Relaxed structures from a DFT study of OH adsorbed on Rh(211)

They can include metastable forms and reference structures, such as a clean host or a free molecule. Learned potentials proposed many of the starting structures, and made any amorphous part.

A slab (HORh72), relaxed in rev-vdW-DF2 with the first 36 atoms held:
74
Lattice="10.4379 0 0 -2.0876 10.227 0 0 0 25" pbc="T T F"
Rh 9.394 0.852 6
Rh 7.307 2.557 6
Rh 5.219 4.261 6
Rh 3.131 5.966 6
Rh 1.044 7.67 6
Rh -1.044 9.375 6
Rh 3.479 0 6.778
Rh 1.392 1.704 6.778
Rh -0.696 3.409 6.778
Rh 7.654 5.114 6.778
Rh 5.567 6.818 6.778
Rh 3.479 8.523 6.778
Rh 5.915 0.852 7.556
Rh 3.827 2.557 7.556
Rh 1.74 4.261 7.556
Rh -0.348 5.966 7.556
Rh 8.002 7.67 7.556
Rh 5.915 9.375 7.556
Rh 0 0 8.334
Rh 8.35 1.704 8.334
Rh 6.263 3.409 8.334
Rh 4.175 5.114 8.334
Rh 2.088 6.818 8.334
Rh 0 8.523 8.334
Rh 2.436 0.852 9.112
Rh 0.348 2.557 9.112
Rh 8.698 4.261 9.112
Rh 6.611 5.966 9.112
Rh 4.523 7.67 9.112
Rh 2.436 9.375 9.112
Rh 6.959 0 9.89
Rh 4.871 1.704 9.89
Rh 2.783 3.409 9.89
Rh 0.696 5.114 9.89
Rh -1.392 6.818 9.89
Rh 6.959 8.523 9.89
Rh 9.385 0.841 10.652
Rh 7.29 2.545 10.655
Rh 5.207 4.246 10.656
Rh 3.119 5.951 10.656
Rh 1.031 7.655 10.656
Rh -1.052 9.357 10.655
Rh 1.374 1.679 11.399
Rh 9.72 3.386 11.399
Rh 7.633 5.095 11.397
Rh 5.547 6.794 11.396
Rh 3.46 8.498 11.396
Rh 1.378 10.203 11.397
Rh 5.932 0.838 12.202
Rh 3.833 2.55 12.179
Rh 1.738 4.259 12.179
Rh -0.356 5.971 12.179
Rh 7.985 7.684 12.202
Rh 5.914 9.374 12.169
Rh 0.003 -0.001 13.029
Rh 8.349 1.707 13.029
Rh 6.263 3.413 13.039
Rh 4.173 5.109 13.041
Rh 2.084 6.815 13.041
Rh 0.003 8.524 13.039
Rh 2.429 0.845 13.693
Rh 0.344 2.552 13.696
Rh 8.692 4.254 13.693
Rh 6.6 5.961 13.695
Rh 4.498 7.639 13.685
Rh 2.433 9.363 13.695
Rh 4.837 1.661 14.414
Rh 2.754 3.362 14.414
Rh 0.656 5.075 14.414
Rh 9.01 6.776 14.414
Rh 6.953 8.49 14.459
Rh 4.84 10.215 14.459
O 6.116 9.621 15.98
H 8.803 0.128 16.222

A slab (HORh72), relaxed in rev-vdW-DF2 with the first 36 atoms held:
74
Lattice="10.4379 0 0 -2.0876 10.227 0 0 0 25" pbc="T T F"
Rh 9.394 0.852 6
Rh 7.307 2.557 6
Rh 5.219 4.261 6
Rh 3.131 5.966 6
Rh 1.044 7.67 6
Rh -1.044 9.375 6
Rh 3.479 0 6.778
Rh 1.392 1.704 6.778
Rh -0.696 3.409 6.778
Rh 7.654 5.114 6.778
Rh 5.567 6.818 6.778
Rh 3.479 8.523 6.778
Rh 5.915 0.852 7.556
Rh 3.827 2.557 7.556
Rh 1.74 4.261 7.556
Rh -0.348 5.966 7.556
Rh 8.002 7.67 7.556
Rh 5.915 9.375 7.556
Rh 0 0 8.334
Rh 8.35 1.704 8.334
Rh 6.263 3.409 8.334
Rh 4.175 5.114 8.334
Rh 2.088 6.818 8.334
Rh 0 8.523 8.334
Rh 2.436 0.852 9.112
Rh 0.348 2.557 9.112
Rh 8.698 4.261 9.112
Rh 6.611 5.966 9.112
Rh 4.523 7.67 9.112
Rh 2.436 9.375 9.112
Rh 6.959 0 9.89
Rh 4.871 1.704 9.89
Rh 2.783 3.409 9.89
Rh 0.696 5.114 9.89
Rh -1.392 6.818 9.89
Rh 6.959 8.523 9.89
Rh 9.382 0.837 10.656
Rh 7.295 2.542 10.656
Rh 5.206 4.246 10.656
Rh 3.123 5.947 10.655
Rh 1.034 7.659 10.652
Rh -1.06 9.363 10.655
Rh 1.371 1.686 11.397
Rh 9.722 3.385 11.396
Rh 7.635 5.089 11.396
Rh 5.553 6.794 11.397
Rh 3.462 8.497 11.399
Rh 1.37 10.204 11.399
Rh 5.913 0.85 12.179
Rh 3.819 2.562 12.179
Rh 1.722 4.275 12.202
Rh -0.349 5.965 12.169
Rh 8.02 7.655 12.201
Rh 5.921 9.368 12.179
Rh 0.001 0.003 13.039
Rh 8.348 1.7 13.041
Rh 6.259 3.406 13.041
Rh 4.178 5.115 13.039
Rh 2.091 6.817 13.029
Rh -0.002 8.525 13.029
Rh 2.429 0.844 13.693
Rh 0.337 2.552 13.695
Rh 8.673 4.23 13.684
Rh 6.608 5.954 13.695
Rh 4.517 7.662 13.693
Rh 2.431 9.37 13.696
Rh 4.83 1.666 14.414
Rh 2.748 3.367 14.414
Rh 6.925 8.479 14.414
Rh 4.841 10.179 14.414
Rh 0.691 5.08 14.46
Rh 9.015 6.807 14.46
O -0.138 6.222 15.976
H 0.463 6.959 16.205

A slab (HORh72), relaxed in rev-vdW-DF2 with the first 36 atoms held:
74
Lattice="10.4379 0 0 -2.0876 10.227 0 0 0 25" pbc="T T F"
Rh 9.394 0.852 6
Rh 7.307 2.557 6
Rh 5.219 4.261 6
Rh 3.131 5.966 6
Rh 1.044 7.67 6
Rh -1.044 9.375 6
Rh 3.479 0 6.778
Rh 1.392 1.704 6.778
Rh -0.696 3.409 6.778
Rh 7.654 5.114 6.778
Rh 5.567 6.818 6.778
Rh 3.479 8.523 6.778
Rh 5.915 0.852 7.556
Rh 3.827 2.557 7.556
Rh 1.74 4.261 7.556
Rh -0.348 5.966 7.556
Rh 8.002 7.67 7.556
Rh 5.915 9.375 7.556
Rh 0 0 8.334
Rh 8.35 1.704 8.334
Rh 6.263 3.409 8.334
Rh 4.175 5.114 8.334
Rh 2.088 6.818 8.334
Rh 0 8.523 8.334
Rh 2.436 0.852 9.112
Rh 0.348 2.557 9.112
Rh 8.698 4.261 9.112
Rh 6.611 5.966 9.112
Rh 4.523 7.67 9.112
Rh 2.436 9.375 9.112
Rh 6.959 0 9.89
Rh 4.871 1.704 9.89
Rh 2.783 3.409 9.89
Rh 0.696 5.114 9.89
Rh -1.392 6.818 9.89
Rh 6.959 8.523 9.89
Rh 9.386 0.834 10.656
Rh 7.298 2.546 10.651
Rh 5.202 4.25 10.656
Rh 3.12 5.95 10.655
Rh 1.032 7.656 10.656
Rh -1.057 9.36 10.655
Rh 1.379 1.681 11.396
Rh 9.726 3.385 11.397
Rh 7.634 5.093 11.397
Rh 5.546 6.801 11.396
Rh 3.46 8.499 11.394
Rh 1.373 10.203 11.394
Rh 5.915 0.853 12.172
Rh 3.847 2.541 12.206
Rh 1.748 4.254 12.179
Rh -0.348 5.966 12.178
Rh 7.994 7.677 12.179
Rh 5.896 9.391 12.206
Rh 0.004 0.004 13.04
Rh 8.354 1.706 13.025
Rh 6.264 3.413 13.025
Rh 4.178 5.118 13.04
Rh 2.086 6.814 13.041
Rh -0.003 8.521 13.041
Rh 2.429 0.841 13.692
Rh 0.342 2.551 13.693
Rh 8.696 4.259 13.695
Rh 6.607 5.958 13.693
Rh 4.514 7.662 13.692
Rh 2.409 9.343 13.681
Rh 2.752 3.366 14.414
Rh 0.667 5.067 14.413
Rh 9.006 6.78 14.413
Rh 6.922 8.483 14.414
Rh 4.837 1.679 14.461
Rh 4.853 10.189 14.461
O 5.998 0.954 16.024
H 5.484 0.326 16.566
